Relaxed surfaces of SnOTi3 (Pm-3m)

Miller indices refer to the conventional cell with roughly a = 4.2 Å. A slab's termination, or an adsorbate's site, needn't be the most stable one. Unless it was free, the lattice is the bulk crystal's, which may come from another functional.

A (100) slab (3 O, 3 Sn and 9 Ti atoms, net moment 6 μB), relaxed in r2SCAN with the first 5 atoms held:
15
Lattice="4.207 0 0 0 4.207 0 0 0 25.2175" pbc="T T F"
Sn 0 0 11.557
Ti 2.104 2.104 11.557
Ti 2.104 0 13.661
Ti 0 2.104 13.661
O 2.104 2.104 13.661
Sn 0 0 7.279
Ti 2.104 2.104 7.428
Ti 2.104 0 9.427
Ti 0 2.104 9.427
O 2.104 2.104 9.459
Sn 0 0 15.679
Ti 2.104 2.104 15.744
Ti 2.104 0 17.55
Ti 0 2.104 17.55
O 2.104 2.104 17.952

A (111) slab (5 O, 5 Sn and 15 Ti atoms, net moment 16.9 μB), relaxed in r2SCAN with the first 10 atoms held:
25
Lattice="5.9496 0 0 2.9748 5.1525 0 0 0 25.6302" pbc="T T F"
Sn 0 0 10.993
Ti 2.975 0 10.993
Ti 1.487 2.576 10.993
Ti 4.462 2.576 10.993
O 2.975 1.718 12.208
Ti 1.487 0.859 13.422
Ti 4.462 0.859 13.422
Ti 2.975 3.435 13.422
Sn 5.95 3.435 13.422
O 0 0 14.637
O 0 0 7.714
Sn 2.975 1.718 8.512
Ti 5.95 1.761 8.548
Ti 4.5 4.272 8.548
Ti 7.4 4.272 8.548
O 5.95 3.435 9.79
Ti 5.95 1.713 15.839
Ti 4.459 4.296 15.839
Ti 7.441 4.296 15.839
Sn 2.975 1.718 15.865
O 5.95 3.435 17.057
Ti 2.975 0.031 18.2
Ti 1.514 2.561 18.2
Ti 4.435 2.561 18.2
Sn 0 0 18.439

A (211) slab (6 O, 6 Sn and 18 Ti atoms, net moment 13.9 μB), relaxed in r2SCAN with the first 13 atoms held:
30
Lattice="5.9496 0 0 0 7.2868 0 0 0 25.0051" pbc="T T F"
Sn 0 2.429 10.785
Ti 2.975 2.429 10.785
O 0 6.072 10.785
Ti 1.487 4.858 11.644
Ti 4.462 4.858 11.644
Ti 0 0 12.503
Sn 2.975 0 12.503
O 2.975 3.643 12.503
Ti 1.487 2.429 13.361
Ti 4.462 2.429 13.361
O 0 1.214 14.22
Sn 0 4.858 14.22
Ti 2.975 4.858 14.22
Sn 0 0.116 7.305
Ti 2.975 7.194 7.564
Ti 1.445 2.415 8.323
Ti 4.504 2.415 8.323
Sn 2.975 4.801 8.992
Ti 0 4.962 9.021
O 2.975 1.253 9.066
Ti 1.508 7.279 9.947
Ti 4.442 7.279 9.947
Ti 1.517 7.21 15.074
Ti 4.432 7.21 15.074
Ti 0 2.216 15.993
Sn 2.975 2.24 16.011
O 2.975 6.002 16.04
Ti 1.544 4.576 16.474
Ti 4.405 4.576 16.474
O 0 3.749 17.28

A (310) slab (16 O, 16 Sn and 48 Ti atoms, net moment 27.3 μB), relaxed in r2SCAN:
80
Lattice="8.414 0 0 0 13.3038 0 0 0 25.343" pbc="T T F"
Ti 2.104 4.516 7.701
Ti 2.104 11.212 7.759
O 2.104 2.513 7.929
Sn 4.214 9.464 7.949
Sn 8.407 9.464 7.949
O 6.311 2.356 8.165
Ti 4.218 2.582 8.361
Ti 8.403 2.582 8.361
Ti 2.104 7.481 8.564
Ti 6.311 7.609 8.667
Ti 2.104 0.693 8.903
Sn 4.284 5.392 9.096
Sn 8.337 5.392 9.096
Ti 6.311 0.702 9.272
O 6.311 12.023 9.366
O 2.104 12.014 9.536
Ti 4.255 11.949 9.583
Ti 8.366 11.949 9.583
Ti 6.311 3.423 9.923
Ti 6.311 10.037 9.942
Ti 2.104 3.315 10.016
Ti 2.104 9.989 10.143
Ti 0.004 7.999 10.545
Ti 4.203 7.999 10.545
O 2.104 7.932 10.563
O 6.311 8.045 10.649
Sn 0.081 1.284 10.848
Sn 4.126 1.284 10.848
Ti 2.104 5.932 11.103
Ti 6.311 5.978 11.153
Ti 6.311 12.426 11.518
Ti 2.104 12.521 11.582
Ti 4.211 4.09 11.821
Ti 8.41 4.09 11.821
O 6.311 3.928 11.851
O 2.104 4.024 11.965
Sn 4.208 10.588 12.121
Sn 8.413 10.588 12.121
Ti 6.311 1.921 12.586
Ti 2.104 8.635 12.635
Ti 6.311 8.659 12.708
Ti 2.104 2.07 12.757
Sn 0.001 6.707 13.222
Sn 4.206 6.707 13.222
O 6.311 13.271 13.378
O 2.104 0.063 13.492
Ti 0.004 13.204 13.522
Ti 4.203 13.204 13.522
Ti 6.311 4.774 13.761
Ti 2.104 4.869 13.825
Ti 2.104 11.317 14.19
Ti 6.311 11.363 14.24
Sn 4.288 2.708 14.495
Sn 8.333 2.708 14.495
O 2.104 9.25 14.694
Ti 4.211 9.296 14.798
Ti 8.41 9.296 14.798
O 6.311 9.363 14.78
Ti 6.311 7.306 15.2
Ti 6.311 0.676 15.327
Ti 2.104 0.569 15.42
Ti 2.104 7.258 15.401
Ti 0.048 5.346 15.76
Ti 4.159 5.346 15.76
O 6.311 5.281 15.807
O 2.104 5.272 15.977
Ti 2.104 3.289 16.071
Sn 0.077 11.903 16.247
Sn 4.13 11.903 16.247
Ti 6.311 3.298 16.44
Ti 2.104 9.686 16.676
Ti 6.311 9.814 16.779
Ti 0.011 1.409 16.982
Ti 4.196 1.409 16.982
O 2.104 1.635 17.178
O 6.311 1.478 17.414
Sn 0.007 7.831 17.394
Sn 4.2 7.831 17.394
Ti 6.311 6.083 17.584
Ti 6.311 12.779 17.642
